Relaxed structures from a DFT study of one Ne atom in amorphous SiO2 of ordinary density, built by bond switching

They can include metastable forms, forms that only their symmetry keeps from distorting, and reference structures, such as a clean host or a free molecule. Many lattices were held, and may come from another functional. Learned potentials proposed many of the starting structures, and made any amorphous part.

A cell of the film with one added Ne (1 Ne, 72 O and 36 Si atoms), relaxed in r2SCAN+rVV10:
109
Lattice="11.4736 -0.0579 0.1384 -0.0578 11.8644 0.1829 0.1383 0.1832 11.6445" pbc="T T T"
O 4.291 7.289 0.302
O 5.999 10.325 0.281
O 9.35 9.676 0.51
Si 4.948 3.14 0.723
O 6.53 2.851 0.789
O 9.524 4.344 0.754
Si 0.626 1.044 0.89
O 11.35 2.407 0.933
O 11.001 11.632 0.982
O 8.829 1.807 1.062
O 4.767 4.614 1.378
Si 9.932 2.944 1.471
O 4.127 2.034 1.589
O 2.143 8.285 1.585
Si 3.698 7.861 1.678
Si 10.225 10.389 1.657
Si 5.705 10.209 1.86
O 4.499 9.185 2.115
O 11.269 9.295 2.217
O 1.286 0.822 2.328
O 5.366 11.682 2.392
Si 1.197 8.933 2.734
O 6.956 9.635 2.691
Si 4.626 1.07 2.802
Si 4.861 5.404 2.8
O 3.856 6.663 2.763
O 9.245 10.874 2.867
O 10.127 3.202 3.04
O 6.349 5.997 3.182
O 1.919 10.245 3.35
O 3.412 0.543 3.727
O 5.645 1.934 3.701
O 8.914 5.422 3.718
Si 8.159 9.973 3.686
Si 1.866 11.822 3.71
O 1.004 7.798 3.86
O 4.47 4.337 3.974
Si 10.108 4.396 4.113
O 8.893 8.586 4.136
O 11.47 5.277 4.191
Si 7.416 5.481 4.297
Si 5.513 3.259 4.609
O 6.964 3.965 4.668
O 1.043 0.168 4.86
Si 0.406 6.685 4.85
O 7.635 10.646 5.088
O 10.822 9.915 5.276
O 9.856 3.65 5.516
Si 9.807 8.654 5.483
Ne 2.016 3.165 5.584
O 9.999 0.538 5.657
O 7.474 6.3 5.71
O 10.562 7.26 5.718
O 1.441 6.334 6.022
Si 11.191 11.349 5.953
O 5.056 2.796 6.08
O 7.441 1.756 6.35
Si 8.851 1.014 6.724
O 8.848 9.008 6.745
Si 7.762 10.205 6.673
O 5.341 0.283 6.823
Si 5.933 1.772 6.974
Si 9.799 3.64 7.12
Si 7.486 5.772 7.25
O 3.661 6.321 7.324
O 6.354 9.776 7.332
O 0.119 11.069 7.336
Si 2.081 6.647 7.459
O 8.309 11.47 7.549
O 8.611 4.647 7.558
O 6.029 5.15 7.555
O 9.554 2.125 7.67
O 11.247 4.076 7.662
O 3.795 10.189 7.733
O 1.98 8.218 7.835
Si 5.256 10.829 7.928
Si 4.611 5.425 8.259
O 7.731 6.991 8.266
O 5.761 2.211 8.54
O 3.871 4.024 8.497
O 1.389 5.785 8.656
Si 2.837 9.301 8.68
Si 0.415 11.109 8.916
Si 0.393 4.54 8.959
O 0.675 0.804 9.094
O 3.22 1.64 9.201
Si 4.41 2.734 9.293
O 1.747 10.287 9.351
O 5.606 11.227 9.468
O 1.185 3.311 9.655
O 4.799 6.137 9.698
O 3.853 8.606 9.732
Si 1.722 1.788 9.816
Si 7.866 7.284 9.846
O 10.653 10.408 9.843
O 10.596 4.924 10.004
O 9.113 8.272 10.094
O 8.057 10.635 10.113
Si 4.895 7.575 10.42
O 6.474 7.974 10.353
O 8.461 3.279 10.473
Si 9.353 9.799 10.547
O 8.19 5.902 10.634
Si 6.713 11.313 10.65
O 4.649 3.187 10.823
Si 9.229 4.685 10.836
O 7.161 0.964 10.907
O 1.862 1.304 11.358
Si 7.81 2.27 11.589

A cell of the film with one added Ne (1 Ne, 72 O and 36 Si atoms), relaxed in r2SCAN+rVV10:
109
Lattice="11.4736 -0.0579 0.1384 -0.0578 11.8644 0.1829 0.1383 0.1832 11.6445" pbc="T T T"
O 4.291 7.286 0.306
O 6.002 10.324 0.281
O 9.35 9.675 0.508
Si 4.947 3.14 0.724
O 6.53 2.859 0.788
O 9.523 4.346 0.754
Si 0.625 1.044 0.891
O 11.345 2.406 0.93
O 11.004 11.628 0.987
O 8.825 1.81 1.063
O 4.76 4.613 1.379
Si 9.93 2.945 1.471
O 4.13 2.03 1.588
O 2.145 8.284 1.589
Si 3.699 7.86 1.681
Si 10.225 10.384 1.657
Si 5.708 10.207 1.861
O 4.5 9.186 2.116
O 11.266 9.285 2.213
O 1.285 0.83 2.331
O 5.372 11.68 2.393
Si 1.195 8.931 2.733
O 6.958 9.63 2.691
Si 4.629 1.067 2.802
Si 4.859 5.402 2.801
O 3.856 6.663 2.767
O 9.246 10.869 2.867
O 10.127 3.204 3.039
O 6.347 5.994 3.18
O 1.911 10.249 3.343
O 3.413 0.539 3.724
O 5.646 1.932 3.701
O 8.912 5.423 3.719
Si 8.16 9.97 3.687
Si 1.865 11.824 3.708
O 1.005 7.8 3.864
O 4.47 4.335 3.975
Si 10.107 4.398 4.113
O 8.894 8.584 4.139
O 11.468 5.28 4.19
Si 7.413 5.479 4.297
Si 5.513 3.256 4.61
O 6.963 3.964 4.669
O 1.044 0.169 4.859
Si 0.407 6.686 4.852
O 7.634 10.644 5.088
O 10.823 9.916 5.276
O 9.855 3.651 5.515
Si 9.808 8.655 5.485
O 9.998 0.539 5.655
O 7.468 6.299 5.71
O 10.564 7.261 5.722
O 1.442 6.333 6.024
Si 11.191 11.351 5.952
O 5.053 2.793 6.08
O 7.44 1.755 6.35
Si 8.85 1.014 6.722
O 8.849 9.008 6.747
Si 7.763 10.205 6.673
O 5.341 0.281 6.825
Si 5.932 1.77 6.975
Si 9.799 3.641 7.119
Si 7.482 5.771 7.25
O 3.661 6.323 7.328
O 6.356 9.775 7.335
O 0.118 11.073 7.335
Si 2.08 6.648 7.46
O 8.31 11.47 7.547
O 8.611 4.649 7.557
O 6.027 5.147 7.558
O 9.552 2.126 7.668
O 11.247 4.075 7.663
O 3.796 10.184 7.736
O 1.976 8.218 7.838
Si 5.256 10.826 7.93
Si 4.61 5.424 8.262
O 7.725 6.991 8.265
O 5.759 2.21 8.54
O 3.869 4.024 8.499
O 1.39 5.783 8.656
Si 2.834 9.3 8.683
Si 0.415 11.111 8.915
Si 0.392 4.54 8.959
O 0.672 0.806 9.095
O 3.218 1.64 9.203
Si 4.409 2.733 9.293
O 1.748 10.292 9.349
O 5.605 11.226 9.47
O 1.183 3.312 9.658
O 4.796 6.135 9.702
O 3.847 8.603 9.738
Si 1.721 1.788 9.818
Si 7.862 7.286 9.845
O 10.652 10.408 9.841
O 10.595 4.926 10.003
O 9.106 8.277 10.088
O 8.059 10.644 10.113
Si 4.891 7.573 10.423
O 6.47 7.974 10.352
O 8.46 3.281 10.473
Si 9.352 9.801 10.545
O 8.19 5.906 10.634
Si 6.713 11.316 10.652
O 4.648 3.186 10.824
Si 9.228 4.688 10.836
O 7.155 0.968 10.91
Ne 0.52 7.798 10.872
O 1.861 1.304 11.36
Si 7.807 2.273 11.59

A cell of the film with one added Ne (1 Ne, 72 O and 36 Si atoms), relaxed in r2SCAN+rVV10:
109
Lattice="11.4736 -0.0579 0.1384 -0.0578 11.8644 0.1829 0.1383 0.1832 11.6445" pbc="T T T"
O 4.283 7.284 0.303
O 6.002 10.326 0.288
O 9.35 9.675 0.511
Si 4.945 3.137 0.724
O 9.522 4.348 0.75
O 6.529 2.856 0.787
Si 0.622 1.046 0.892
O 11.347 2.41 0.936
O 10.994 11.635 0.988
O 8.826 1.812 1.063
O 4.758 4.609 1.382
Si 9.929 2.949 1.47
O 4.13 2.024 1.587
O 2.137 8.288 1.584
Si 3.69 7.858 1.677
Si 10.219 10.39 1.661
Si 5.703 10.202 1.866
O 4.495 9.18 2.113
O 11.265 9.298 2.224
O 1.285 0.824 2.329
O 5.368 11.674 2.404
Si 1.195 8.936 2.736
O 6.95 9.622 2.701
Si 4.628 1.067 2.805
Si 4.849 5.402 2.803
O 3.84 6.657 2.76
O 9.235 10.871 2.869
O 10.12 3.212 3.038
O 6.335 6.001 3.186
O 1.917 10.248 3.349
O 3.411 0.544 3.729
O 5.645 1.936 3.7
O 8.903 5.43 3.72
Si 8.154 9.968 3.692
Si 1.866 11.824 3.711
O 1.006 7.801 3.864
O 4.462 4.335 3.978
Si 10.1 4.405 4.112
O 8.892 8.585 4.143
O 11.461 5.286 4.189
Si 7.404 5.486 4.299
Si 5.508 3.259 4.611
O 6.956 3.97 4.671
O 1.042 0.172 4.86
Si 0.406 6.689 4.852
Ne 4.874 8.321 5.113
O 7.63 10.642 5.094
O 10.821 9.921 5.276
O 9.849 3.657 5.513
Si 9.808 8.659 5.488
O 9.997 0.543 5.656
O 7.461 6.306 5.711
O 10.566 7.267 5.725
O 1.441 6.331 6.021
Si 11.189 11.355 5.953
O 5.05 2.791 6.081
O 7.438 1.759 6.351
Si 8.849 1.019 6.724
Si 7.764 10.207 6.681
O 5.344 0.28 6.827
O 8.853 9.012 6.753
Si 5.93 1.771 6.976
Si 9.797 3.647 7.118
Si 7.48 5.776 7.251
O 3.66 6.32 7.325
O 6.361 9.777 7.348
O 0.116 11.073 7.335
Si 2.08 6.647 7.457
O 8.611 4.656 7.557
O 6.027 5.146 7.559
O 8.311 11.475 7.551
O 9.55 2.132 7.668
O 11.247 4.079 7.657
O 3.798 10.186 7.734
O 1.979 8.218 7.833
Si 5.257 10.828 7.934
Si 4.608 5.423 8.261
O 7.721 6.996 8.266
O 5.756 2.21 8.541
O 3.867 4.024 8.501
O 1.388 5.786 8.655
Si 2.835 9.301 8.679
Si 0.412 11.109 8.915
Si 0.39 4.542 8.956
O 0.669 0.804 9.097
O 3.214 1.64 9.202
Si 4.406 2.733 9.294
O 1.746 10.289 9.346
O 5.602 11.228 9.476
O 1.179 3.312 9.653
O 4.796 6.137 9.699
O 3.848 8.606 9.735
Si 1.717 1.788 9.817
Si 7.86 7.286 9.846
O 10.651 10.404 9.841
O 10.592 4.926 9.999
O 9.107 8.272 10.095
O 8.056 10.637 10.115
Si 4.89 7.574 10.422
O 6.469 7.975 10.357
O 8.459 3.279 10.47
Si 9.351 9.798 10.548
O 8.184 5.902 10.63
Si 6.712 11.314 10.656
O 4.644 3.185 10.825
Si 9.226 4.687 10.832
O 7.159 0.965 10.911
O 1.856 1.306 11.36
Si 7.808 2.272 11.589

A cell of the film with one added Ne (1 Ne, 72 O and 36 Si atoms), relaxed in r2SCAN+rVV10:
109
Lattice="11.4736 -0.0579 0.1384 -0.0578 11.8644 0.1829 0.1383 0.1832 11.6445" pbc="T T T"
O 4.296 7.294 0.307
O 5.996 10.316 0.279
O 9.34 9.713 0.503
Si 4.952 3.136 0.726
O 6.534 2.845 0.79
O 9.517 4.342 0.75
Si 0.634 1.055 0.895
O 11.351 2.415 0.931
O 11.016 11.637 0.993
O 8.832 1.803 1.061
O 4.77 4.611 1.379
Si 9.931 2.945 1.469
Ne 8.509 7.171 1.47
O 4.13 2.03 1.592
O 2.144 8.287 1.584
Si 3.698 7.863 1.682
Si 10.226 10.398 1.656
Si 5.709 10.206 1.86
O 4.502 9.185 2.125
O 11.259 9.284 2.201
O 1.294 0.843 2.335
O 5.377 11.681 2.389
Si 1.188 8.932 2.725
O 6.965 9.634 2.687
Si 4.632 1.065 2.803
Si 4.857 5.401 2.802
O 3.852 6.66 2.763
O 9.252 10.877 2.873
O 10.124 3.204 3.038
O 6.343 5.996 3.188
O 1.9 10.251 3.338
O 3.418 0.529 3.725
O 5.646 1.932 3.705
O 8.908 5.419 3.726
Si 8.163 9.976 3.687
Si 1.866 11.825 3.708
O 0.995 7.799 3.855
O 4.465 4.333 3.974
Si 10.104 4.394 4.115
O 8.896 8.59 4.14
O 11.464 5.279 4.194
Si 7.409 5.481 4.303
Si 5.508 3.257 4.612
O 6.957 3.966 4.676
O 1.045 0.173 4.859
Si 0.403 6.688 4.85
O 7.632 10.647 5.088
O 10.827 9.918 5.281
O 9.854 3.642 5.515
Si 9.809 8.659 5.487
O 10 0.54 5.658
O 7.467 6.305 5.713
O 10.563 7.264 5.724
O 1.444 6.34 6.019
Si 11.194 11.354 5.954
O 5.05 2.795 6.084
O 7.439 1.758 6.348
Si 8.849 1.016 6.723
O 8.849 9.013 6.748
Si 7.76 10.208 6.673
O 5.34 0.283 6.823
Si 5.932 1.772 6.974
Si 9.799 3.64 7.119
Si 7.487 5.778 7.253
O 3.661 6.318 7.326
O 6.352 9.777 7.332
O 0.126 11.079 7.336
Si 2.081 6.647 7.458
O 8.306 11.473 7.547
O 8.615 4.653 7.555
O 6.032 5.155 7.567
O 9.549 2.126 7.672
O 11.249 4.072 7.659
O 3.791 10.189 7.733
O 1.981 8.217 7.838
Si 5.252 10.829 7.927
Si 4.611 5.425 8.265
O 7.739 7 8.264
O 5.764 2.209 8.541
O 3.875 4.024 8.502
O 1.386 5.785 8.653
Si 2.836 9.301 8.683
Si 0.416 11.11 8.918
Si 0.393 4.538 8.956
O 0.675 0.803 9.106
O 3.222 1.639 9.201
Si 4.414 2.732 9.295
O 1.745 10.284 9.354
O 5.599 11.227 9.468
O 1.188 3.312 9.652
O 4.791 6.138 9.704
O 3.855 8.61 9.735
Si 1.726 1.789 9.819
Si 7.869 7.282 9.847
O 10.647 10.406 9.832
O 10.595 4.917 10.002
O 9.116 8.266 10.111
O 8.046 10.622 10.097
Si 4.895 7.577 10.424
O 6.476 7.969 10.354
O 8.461 3.268 10.47
Si 9.348 9.802 10.543
O 8.184 5.889 10.618
Si 6.709 11.306 10.648
O 4.652 3.183 10.826
Si 9.226 4.677 10.83
O 7.165 0.953 10.91
O 1.87 1.315 11.364
Si 7.812 2.261 11.59

A cell of the film with one added Ne (1 Ne, 72 O and 36 Si atoms), relaxed in r2SCAN+rVV10:
109
Lattice="11.4736 -0.0579 0.1384 -0.0578 11.8644 0.1829 0.1383 0.1832 11.6445" pbc="T T T"
O 4.267 7.259 0.301
O 5.987 10.304 0.288
O 9.334 9.651 0.508
Si 4.929 3.115 0.722
O 6.514 2.84 0.781
O 9.511 4.325 0.751
Si 0.606 1.021 0.89
O 11.331 2.385 0.931
O 10.977 11.611 0.988
O 8.809 1.791 1.063
O 4.737 4.585 1.384
Si 9.916 2.925 1.47
O 4.117 1.998 1.582
O 2.119 8.262 1.582
Si 3.673 7.834 1.675
Si 10.201 10.366 1.66
Si 5.687 10.178 1.866
O 4.474 9.159 2.108
O 11.247 9.274 2.223
O 1.269 0.801 2.327
O 5.354 11.65 2.405
Si 1.177 8.912 2.733
O 6.932 9.594 2.698
Si 4.613 1.043 2.803
Si 4.832 5.379 2.804
O 3.827 6.637 2.761
O 9.215 10.846 2.867
O 10.111 3.184 3.038
O 6.32 5.973 3.185
O 1.9 10.225 3.346
O 3.395 0.521 3.726
O 5.628 1.914 3.698
O 8.886 5.397 3.713
Si 8.134 9.942 3.692
Si 1.85 11.8 3.708
O 0.99 7.777 3.862
O 4.444 4.314 3.98
Si 10.086 4.378 4.11
O 8.876 8.56 4.143
O 11.445 5.262 4.188
Si 7.39 5.458 4.298
Si 5.489 3.235 4.611
O 6.938 3.944 4.674
O 1.026 0.148 4.857
Si 0.39 6.665 4.85
Ne 5.193 8.362 5.035
O 7.61 10.615 5.094
O 10.805 9.896 5.274
O 9.836 3.632 5.513
Si 9.792 8.634 5.487
O 9.981 0.519 5.653
O 7.455 6.279 5.71
O 10.551 7.242 5.724
Si 11.173 11.33 5.95
O 1.428 6.307 6.018
O 5.031 2.765 6.08
O 7.422 1.735 6.35
Si 8.833 0.994 6.722
Si 7.748 10.182 6.68
O 5.329 0.256 6.828
O 8.838 8.987 6.751
Si 5.915 1.747 6.975
Si 9.784 3.621 7.118
Si 7.467 5.75 7.25
O 3.649 6.3 7.321
O 0.101 11.05 7.332
O 6.347 9.753 7.355
Si 2.068 6.623 7.454
O 8.297 11.451 7.549
O 8.599 4.631 7.559
O 6.013 5.12 7.554
O 9.537 2.106 7.666
O 11.233 4.053 7.658
O 3.784 10.16 7.733
O 1.964 8.194 7.831
Si 5.242 10.804 7.937
Si 4.596 5.401 8.257
O 7.704 6.97 8.266
O 5.741 2.188 8.54
O 3.853 4.003 8.497
O 1.377 5.76 8.651
Si 2.82 9.276 8.677
Si 0.397 11.086 8.913
Si 0.378 4.519 8.955
O 0.654 0.781 9.094
O 3.199 1.618 9.2
Si 4.39 2.711 9.292
O 1.731 10.265 9.344
O 5.585 11.207 9.478
O 1.165 3.288 9.655
O 4.785 6.113 9.695
O 3.831 8.579 9.734
Si 1.702 1.764 9.816
Si 7.845 7.263 9.846
O 10.636 10.381 9.839
O 10.581 4.906 9.999
O 9.091 8.251 10.091
O 8.041 10.617 10.115
Si 4.875 7.549 10.421
O 6.454 7.951 10.358
O 8.449 3.258 10.47
Si 9.335 9.777 10.546
O 8.173 5.88 10.632
Si 6.697 11.293 10.656
O 4.626 3.164 10.823
Si 9.215 4.666 10.833
O 7.143 0.945 10.911
O 1.841 1.278 11.357
Si 7.793 2.253 11.588
